Relaxed structures: F-43m CuBr(110) on Cc Cu2GeSe3(010)

2 cells of CuBr(110) on 1 of Cu2GeSe3(010), with [1-12] along [100]; the film is strained by −1.1% and −2.0% in the plane and +1.9% along its normal. The learned potential PET-MAD placed the film on the substrate, for up to three pairs of terminations. DFT then relaxed up to 6 Å on each side of the interface, with the rest of the substrate held and the rest of the film rigid, and the same atoms of each slab alone.

The interface (24 Br, 40 Cu, 8 Ge and 24 Se atoms), relaxed in r2SCAN+rVV10:
96
Lattice="6.7544 0 0 2.2289 6.4211 0 0 0 60.48" pbc="T T F"
Se 4.342 0.842 7.098
Se 2.066 3.983 7.193
Ge 4.053 3.005 7.863
Cu 8.474 6.187 7.99
Cu 3.401 0.118 9.192
Se 1.08 0.874 9.337
Cu 7.79 3.293 9.269
Se 5.524 4.112 9.301
Ge 6.646 0.155 11.238
Se 4.372 0.816 11.278
Cu 4.47 3.204 11.264
Se 2.186 4.075 11.263
Cu 3.364 0 13.275
Se 1.094 0.86 13.267
Ge 7.739 3.352 13.292
Se 5.472 4.036 13.266
Cu 6.667 0.034 15.182
Se 4.432 0.865 15.222
Cu 4.404 3.244 15.249
Se 2.169 4.075 15.209
Ge 3.247 0.141 17.139
Se 0.981 0.826 17.165
Cu 7.855 3.211 17.155
Se 5.585 4.07 17.164
Cu 6.741 0 19.167
Se 4.471 0.86 19.159
Ge 4.362 3.352 19.183
Se 2.095 4.036 19.157
Cu 3.29 0.034 21.073
Se 1.054 0.865 21.113
Cu 7.782 3.244 21.141
Se 5.546 4.075 21.101
Ge 6.624 0.141 23.03
Cu 4.478 3.211 23.047
Se 4.358 0.826 23.057
Se 2.208 4.07 23.055
Se 5.48 4.043 25.033
Cu 3.358 0.004 25.05
Se 1.089 0.871 25.057
Ge 7.742 3.366 25.077
Cu 6.635 0.047 26.967
Se 4.415 0.882 27.004
Cu 4.419 3.251 27.009
Se 2.202 4.095 26.973
Cu 7.714 3.215 28.769
Ge 5.395 6.375 28.784
Se 0.968 0.854 28.947
Se 5.503 4.011 28.99
Cu 4.367 3.392 30.898
Cu 2.24 6.407 30.857
Br 4.382 0.857 31.008
Br 2.013 3.987 31.007
Cu 3.225 0.015 32.952
Br 0.907 0.769 33.018
Cu 7.695 3.201 33.006
Br 5.394 4.002 33.044
Br 4.272 0.77 35.025
Cu 4.302 3.197 35.046
Br 2.007 3.983 35.042
Cu 8.806 6.41 35.035
Br 0.897 0.775 37.059
Cu 7.684 3.203 37.059
Br 5.389 3.985 37.059
Cu 5.421 6.413 37.059
Br 4.275 0.775 39.084
Cu 4.307 3.203 39.085
Br 2.012 3.985 39.084
Cu 8.798 6.413 39.085
Br 0.897 0.775 41.11
Cu 7.684 3.203 41.11
Br 5.389 3.985 41.11
Cu 5.421 6.413 41.11
Br 4.275 0.775 43.135
Cu 4.307 3.203 43.136
Br 2.012 3.985 43.135
Cu 8.798 6.413 43.136
Br 0.897 0.775 45.161
Cu 7.684 3.203 45.161
Br 5.389 3.985 45.161
Cu 5.421 6.413 45.161
Br 4.275 0.775 47.186
Cu 4.307 3.203 47.187
Br 2.012 3.985 47.186
Cu 8.798 6.413 47.187
Br 1.052 0.887 49.045
Br 5.543 4.098 49.045
Cu 3.292 0.064 49.492
Cu 7.783 3.274 49.492
Br 4.639 1.041 51.173
Br 2.377 4.251 51.173
Cu 0.348 0.379 51.287
Cu 4.84 3.59 51.287
Cu 7.295 2.938 52.09
Cu 5.032 6.148 52.09
Br 1.211 1.007 53.386
Br 5.703 4.218 53.386

The strained slab of F-43m CuBr(110) alone (24 Br and 24 Cu atoms), relaxed in r2SCAN+rVV10:
48
Lattice="6.7544 0 0 2.2289 6.4211 0 0 0 35.84" pbc="T T F"
Br 4.588 1.008 6.649
Br 2.341 4.231 6.651
Cu 3.953 2.953 7.937
Cu 8.431 6.171 7.942
Cu 3.743 0.422 8.763
Cu 1.501 3.651 8.766
Br 1.27 1.073 8.876
Br 5.764 4.276 8.881
Cu 6.673 0.066 10.535
Cu 4.409 3.273 10.535
Br 4.438 0.896 11.009
Br 2.18 4.11 11.014
Br 0.906 0.778 12.863
Cu 7.693 3.206 12.863
Br 5.398 3.988 12.863
Cu 5.43 6.416 12.863
Br 4.284 0.778 14.889
Cu 4.316 3.206 14.889
Br 2.021 3.988 14.889
Cu 8.807 6.416 14.889
Br 0.906 0.778 16.914
Cu 7.693 3.206 16.914
Br 5.398 3.988 16.914
Cu 5.43 6.416 16.914
Br 4.284 0.778 18.94
Cu 4.316 3.206 18.94
Br 2.021 3.988 18.94
Cu 8.807 6.416 18.94
Br 0.906 0.778 20.965
Cu 7.693 3.206 20.965
Br 5.398 3.988 20.965
Cu 5.43 6.416 20.965
Br 4.284 0.778 22.991
Cu 4.316 3.206 22.991
Br 2.021 3.988 22.991
Cu 8.807 6.416 22.991
Br 1.06 0.89 24.849
Br 5.552 4.101 24.849
Cu 3.3 0.067 25.296
Cu 7.792 3.278 25.296
Br 4.648 1.044 26.977
Br 2.385 4.254 26.977
Cu 0.357 0.382 27.091
Cu 4.849 3.593 27.091
Cu 7.303 2.941 27.894
Cu 5.041 6.152 27.894
Br 1.22 1.011 29.191
Br 5.712 4.221 29.191
